Relaxed point defects in ScMg3Ni4Ti8O24 (R3)

Each is one defect in a periodic cell, named by the atoms that it adds and removes. Nearby atoms may have rearranged, and its site needn't be the most stable one. Unless it was free, the lattice is the bulk crystal's, which may come from another functional.

One O vacancy (Mg6Ni8O47Sc2Ti16, net moment 14 μB), relaxed in r2SCAN:
79
Lattice="-10.0967 0 0 15.1451 -8.744 0 -25.2418 14.5734 9.2714" pbc="T T T"
Mg 0.037 -2.991 0.218
Mg 7.578 -7.291 0.271
Mg 12.596 -7.296 0.273
Sc -5.007 -2.892 0.26
O 1.54 -5.757 1.197
O 6.597 -5.738 1.195
O -0.824 -4.54 1.183
O 4.209 -4.517 1.208
O -3.155 -2.818 1.201
O 1.809 -2.841 1.193
O -6.027 -1.373 1.204
O -8.439 -0.185 1.155
O -3.367 -0.183 1.192
O -5.751 1.532 1.194
O -10.826 1.561 1.159
Ti 2.475 -4.374 2.04
Ti 7.626 -4.425 2.031
Ti -5.026 0.03 2.036
Ti -10.069 0.115 1.993
Ti -2.558 -1.474 2.649
Ti 2.525 -1.458 2.617
Ti -5.033 2.903 2.604
Ti -10.117 2.994 2.611
O -1.773 -2.984 3.396
O 3.234 -2.983 3.421
O -4.239 -1.304 3.433
O 0.811 -1.319 3.392
O -6.622 -0.065 3.412
O -1.546 -0.071 3.392
O -9.404 1.381 3.413
O -4.34 1.363 3.419
O -11.789 3.069 3.425
O -6.739 3.076 3.408
O -14.165 4.297 3.415
O -9.122 4.332 3.418
Ni -7.562 1.47 4.378
Ni -2.547 1.467 4.387
Ni -15.137 5.807 4.385
Ni -10.107 5.835 4.41
Mg -5.063 -0.009 4.922
Sc -0.011 -0.013 4.903
Mg -17.678 4.381 4.905
Mg -12.615 4.376 4.915
O -11.082 1.548 5.839
O -6.035 1.535 5.82
O -8.421 2.748 5.816
O -13.464 2.756 5.82
O -15.857 4.45 5.801
O -10.799 4.454 5.834
O -18.657 5.906 5.83
O -13.608 5.911 5.828
O -16.007 7.118 5.838
O -23.413 8.799 5.832
O -18.371 8.821 5.833
O -21.039 7.116 5.85
Ti -15.146 2.926 6.581
Ti -10.069 2.949 6.654
Ti -12.612 7.237 6.678
Ti -17.726 7.288 6.669
Ti -15.169 5.828 7.259
Ti -10.104 5.822 7.259
Ti -27.744 10.211 7.269
Ti -22.71 10.174 7.252
O -14.477 4.274 8.026
O -24.401 10.322 8.033
O -9.392 4.269 8.067
O -16.843 5.973 8.057
O -11.773 5.963 8.087
O -19.216 7.212 8.052
O -14.175 7.199 8.057
O -22.005 8.657 8.056
O -16.954 8.67 8.054
O -19.361 10.349 8.05
O -26.782 11.59 8.079
O -21.746 11.58 8.056
Ni -20.195 8.729 9.015
Ni -15.144 8.723 9.02
Ni -22.733 13.112 9.021
Ni -27.618 13.118 9.155
